Relaxed structures from a DFT study of one In atom on free-standing monolayer 1T-PtSe2 with one Pt vacancy

They can include metastable forms and reference structures, such as a clean host or a free molecule. Learned potentials proposed many of the starting structures, and made any amorphous part.

A slab (InPt15Se32, net moment 1 μB), relaxed in r2SCAN+rVV10:
48
Lattice="14.737 0 0 -7.3685 12.7626 0 0 0 17" pbc="T T F"
Se 12.843 1.08 6.148
Se 5.504 1.019 6.194
Se 9.218 1.026 6.189
Se 1.875 1.071 6.16
Se -0.003 4.224 6.214
Se 3.68 4.201 6.193
Se 7.366 4.201 6.205
Se 11.049 4.209 6.199
Se -1.85 7.403 6.214
Se 1.842 7.404 6.198
Se 5.545 7.45 6.238
Se -3.758 10.564 6.236
Se -0.005 10.59 6.191
Se 3.747 10.575 6.212
Se 9.201 7.447 6.259
Se 7.353 12.591 7.29
Pt 5.52 3.141 7.526
Pt 9.209 3.144 7.529
Pt 1.831 3.163 7.548
Pt 12.899 3.158 7.543
Pt 0 6.35 7.535
Pt 3.677 6.334 7.528
Pt 7.367 6.32 7.547
Pt -1.863 9.532 7.53
Pt 1.861 9.532 7.517
Pt -3.695 12.728 7.521
Pt -0.005 12.715 7.518
Pt 3.683 12.732 7.509
Pt 11.062 6.335 7.551
Pt 5.505 9.492 7.63
Pt 9.218 9.482 7.644
Se -1.867 11.668 8.833
Se 1.861 11.666 8.825
Se 3.68 2.088 8.86
Se 7.364 2.076 8.854
Se 11.049 2.087 8.855
Se -1.824 5.264 8.869
Se 1.838 5.28 8.858
Se 5.514 5.261 8.854
Se 9.214 5.26 8.864
Se 3.58 8.41 8.913
Se 7.36 8.446 8.886
Se 0.004 8.476 8.861
Se -0.003 2.27 8.972
Se -3.543 8.392 8.957
Se -5.425 11.576 8.964
Se 5.409 11.574 8.951
In 7.377 10.708 10.852

A slab (InPt15Se32, net moment 1 μB), relaxed in r2SCAN+rVV10:
48
Lattice="14.737 0 0 -7.3685 12.7626 0 0 0 17" pbc="T T F"
Se 5.512 1.018 6.131
Se 9.241 1.017 6.142
Se 1.914 1.124 6.062
Se 12.846 1.114 6.081
Se 3.671 4.19 6.14
Se 7.372 4.188 6.136
Se 11.065 4.191 6.139
Se -1.849 7.41 6.105
Se 1.844 7.4 6.118
Se 5.537 7.414 6.14
Se 9.181 7.417 6.124
Se -3.734 10.597 6.093
Se 0 10.603 6.112
Se 3.746 10.583 6.127
Se -0.003 4.211 6.172
Se 7.389 12.448 7.091
Pt 11.031 6.354 7.44
Pt -1.868 9.54 7.424
Pt 1.865 9.536 7.427
Pt -3.713 12.724 7.433
Pt 3.731 12.708 7.448
Pt 5.521 3.14 7.463
Pt 9.213 3.144 7.472
Pt 1.837 3.173 7.512
Pt 12.903 3.164 7.51
Pt 3.677 6.339 7.456
Pt 7.362 6.328 7.458
Pt 0.009 6.364 7.451
Pt 5.533 9.483 7.489
Pt 9.222 9.495 7.483
Pt 0.005 12.718 7.453
Se 3.684 2.075 8.8
Se 7.366 2.078 8.787
Se 11.047 2.065 8.822
Se -1.848 5.336 8.781
Se 1.831 5.299 8.803
Se 5.517 5.275 8.784
Se 9.211 5.28 8.785
Se 3.572 8.413 8.836
Se -3.651 8.463 8.78
Se 0.002 8.493 8.766
Se 7.372 8.465 8.762
Se -5.506 11.584 8.756
Se 5.523 11.575 8.775
Se -1.879 11.658 8.753
Se 1.887 11.65 8.756
Se 0.002 2.268 8.988
In -1.695 3.32 10.938

A slab (InPt15Se32, net moment 1 μB), relaxed in r2SCAN+rVV10:
48
Lattice="14.737 0 0 -7.3685 12.7626 0 0 0 17" pbc="T T F"
Se 1.997 1.071 6.129
Se 12.735 1.089 6.159
Se 5.543 1.032 6.302
Se 9.219 1.021 6.318
Se -0.001 4.226 6.254
Se 7.373 4.247 6.319
Se 11.052 4.228 6.309
Se 3.707 4.261 6.317
Se -1.839 7.403 6.311
Se -3.718 10.599 6.291
Se 0.029 10.604 6.319
Se 1.853 7.409 6.373
Se 9.203 7.474 6.365
Se 3.731 10.545 6.413
Se 5.498 7.499 6.453
Se 7.419 12.639 7.462
Pt 1.85 3.129 7.556
Pt 12.895 3.131 7.581
Pt 5.539 3.17 7.635
Pt 9.212 3.164 7.633
Pt -0.006 6.329 7.64
Pt 11.059 6.344 7.65
Pt -1.847 9.528 7.624
Pt -3.662 12.736 7.6
Pt 3.676 12.729 7.639
Pt 3.663 6.33 7.729
Pt 7.366 6.362 7.674
Pt 1.827 9.523 7.709
Pt -5.492 9.566 7.677
Pt 5.582 9.584 7.714
Pt 0.007 12.728 7.651
Se 0.013 1.971 8.801
Se 3.683 2.099 8.93
Se 11.059 2.107 8.95
Se 7.372 2.1 8.963
Se -1.828 5.233 8.953
Se 1.792 5.189 8.964
Se 5.539 5.274 9.003
Se 9.219 5.281 8.974
Se -3.554 8.416 9.035
Se -0.042 8.45 8.985
Se 7.424 8.509 8.968
Se -5.455 11.65 8.983
Se -1.867 11.657 8.953
Se 1.862 11.672 8.992
Se 5.503 11.682 9.011
Se 3.209 8.209 9.334
In 5.329 9.361 10.871

A slab (InPt15Se32, net moment 1 μB), relaxed in r2SCAN+rVV10:
48
Lattice="14.737 0 0 -7.3685 12.7626 0 0 0 17" pbc="T T F"
Se 1.897 1.084 6.146
Se 5.52 1.029 6.188
Se 9.235 1.023 6.193
Se 12.863 1.075 6.159
Se 0.004 4.227 6.213
Se 3.689 4.212 6.198
Se 7.372 4.205 6.203
Se 11.058 4.204 6.192
Se -1.841 7.407 6.197
Se 1.851 7.406 6.213
Se 9.193 7.454 6.236
Se -3.745 10.579 6.21
Se 0.007 10.593 6.19
Se 3.758 10.568 6.234
Se 5.537 7.45 6.257
Se 7.386 12.594 7.287
Pt 5.53 3.147 7.527
Pt 9.218 3.145 7.525
Pt 1.839 3.161 7.542
Pt 12.907 3.166 7.547
Pt 7.371 6.324 7.545
Pt 11.06 6.338 7.527
Pt 0.001 6.353 7.534
Pt -1.86 9.536 7.515
Pt 1.864 9.535 7.529
Pt -3.681 12.735 7.508
Pt 0.007 12.718 7.516
Pt 3.697 12.732 7.52
Pt 3.677 6.338 7.55
Pt 5.519 9.486 7.64
Pt 9.234 9.496 7.627
Se -1.859 11.669 8.824
Se 1.868 11.671 8.832
Se 3.689 2.091 8.854
Se 7.374 2.079 8.853
Se 11.058 2.092 8.859
Se -1.837 5.283 8.857
Se 1.825 5.267 8.868
Se 5.525 5.264 8.862
Se 9.224 5.264 8.852
Se -3.579 8.414 8.912
Se -0.003 8.479 8.86
Se 7.378 8.452 8.883
Se -5.409 11.577 8.948
Se 0.004 2.272 8.97
Se 3.544 8.396 8.956
Se 5.428 11.58 8.961
In 7.361 10.712 10.854

A slab (InPt15Se32, net moment 1 μB), relaxed in r2SCAN+rVV10:
48
Lattice="14.737 0 0 -7.3685 12.7626 0 0 0 17" pbc="T T F"
In 7.365 9.87 6.678
Se 1.96 1.094 7.456
Se 12.772 1.094 7.456
Se -0.002 4.228 7.533
Se 5.515 1.032 7.58
Se 9.217 1.032 7.58
Se 3.685 4.22 7.565
Se 7.366 4.236 7.578
Se 11.048 4.22 7.565
Se -1.842 7.409 7.571
Se 1.837 7.409 7.57
Se 5.524 7.458 7.6
Se 9.209 7.458 7.6
Se -3.712 10.605 7.577
Se -0.002 10.615 7.56
Se 3.708 10.605 7.577
Se 7.366 12.612 8.78
Pt 1.839 3.149 8.863
Pt 12.894 3.149 8.863
Pt 5.527 3.166 8.9
Pt 9.206 3.167 8.901
Pt -0.002 6.344 8.89
Pt 3.665 6.338 8.91
Pt 11.068 6.338 8.91
Pt 7.366 6.371 8.913
Pt -1.85 9.534 8.893
Pt 1.846 9.534 8.893
Pt 5.541 9.574 8.925
Pt 9.192 9.574 8.924
Pt -3.686 12.737 8.892
Pt -0.002 12.731 8.904
Pt 3.682 12.737 8.892
Se -0.002 2.042 10.136
Se 3.676 2.105 10.219
Se 7.366 2.1 10.229
Se 11.057 2.105 10.219
Se -1.824 5.251 10.216
Se 1.82 5.251 10.215
Se 5.526 5.297 10.228
Se 9.207 5.297 10.228
Se -0.002 8.469 10.216
Se 7.367 8.525 10.221
Se -1.867 11.66 10.221
Se 1.863 11.66 10.221
Se -3.533 8.389 10.322
Se 3.529 8.389 10.321
Se -5.476 11.623 10.262
Se 5.471 11.623 10.263

A slab (InPt15Se32, net moment 1 μB), relaxed in r2SCAN+rVV10:
48
Lattice="14.737 0 0 -7.3685 12.7626 0 0 0 17" pbc="T T F"
In 7.388 10.267 6.74
Se 1.925 1.121 7.446
Se 12.798 1.127 7.439
Se 5.512 1.026 7.535
Se 9.227 1.028 7.536
Se 0.003 4.244 7.522
Se 3.697 4.217 7.522
Se 7.372 4.213 7.547
Se 11.047 4.22 7.532
Se -1.842 7.405 7.532
Se 1.848 7.409 7.521
Se -3.731 10.588 7.529
Se 0.003 10.608 7.518
Se 3.743 10.592 7.534
Se 5.559 7.44 7.558
Se 9.202 7.416 7.561
Se 7.358 12.64 8.676
Pt -1.853 9.538 8.846
Pt 1.862 9.538 8.843
Pt -3.705 12.729 8.842
Pt 3.705 12.733 8.846
Pt 1.842 3.179 8.854
Pt 5.526 3.15 8.865
Pt 9.216 3.151 8.87
Pt 12.901 3.175 8.855
Pt 3.68 6.344 8.863
Pt 7.374 6.338 8.887
Pt 11.07 6.341 8.881
Pt 0.006 6.358 8.862
Pt 5.551 9.527 8.921
Pt 9.191 9.51 8.894
Pt 0.001 12.725 8.858
Se 3.673 2.088 10.182
Se 7.369 2.083 10.191
Se 11.068 2.091 10.186
Se -1.81 5.27 10.2
Se 1.837 5.281 10.186
Se 5.519 5.278 10.194
Se 9.222 5.276 10.204
Se 3.58 8.42 10.241
Se 0.006 8.492 10.176
Se 7.378 8.473 10.211
Se -5.49 11.597 10.202
Se 5.487 11.608 10.216
Se -1.877 11.665 10.167
Se 1.878 11.664 10.169
Se 0.005 2.28 10.26
Se -3.563 8.42 10.256

A slab (InPt15Se32, net moment 1 μB), relaxed in r2SCAN+rVV10:
48
Lattice="14.737 0 0 -7.3685 12.7626 0 0 0 17" pbc="T T F"
Se 7.068 12.618 6.765
Se 12.498 1.16 7.036
Se 2.226 1.169 7.123
Se 0.015 4.208 7.247
Se 5.531 1.02 7.319
Se 9.191 1.022 7.302
Se 3.721 4.235 7.286
Se 7.371 4.24 7.309
Se 11.029 4.227 7.268
Se -1.841 7.409 7.3
Se 1.852 7.409 7.311
Se 0.001 10.589 7.325
Se 5.558 7.484 7.381
Se 9.192 7.481 7.377
Se -3.719 10.58 7.37
Se 3.727 10.57 7.366
Pt 12.885 3.147 8.564
Pt 1.877 3.161 8.582
Pt 5.541 3.164 8.634
Pt 9.204 3.162 8.625
Pt 0.006 6.328 8.61
Pt 3.687 6.346 8.646
Pt 11.063 6.338 8.634
Pt 7.375 6.359 8.674
Pt -1.847 9.515 8.656
Pt 1.85 9.516 8.658
Pt -3.633 12.721 8.679
Pt 0 12.715 8.653
Pt 3.636 12.719 8.654
Pt 5.498 9.497 8.781
Pt 9.248 9.496 8.773
In 7.38 12.552 9.357
Se 11.053 2.108 9.945
Se -1.822 5.235 9.918
Se 1.832 5.252 9.937
Se 3.698 2.114 9.965
Se 7.375 2.096 9.965
Se 0.002 2.302 10.031
Se 5.527 5.28 9.974
Se 9.225 5.275 9.968
Se -0.001 8.425 9.981
Se 7.375 8.481 10.024
Se -1.806 11.635 10.002
Se 1.827 11.642 9.99
Se -3.535 8.362 10.061
Se 3.547 8.382 10.064
Se -5.214 11.5 10.235
Se 5.209 11.514 10.226
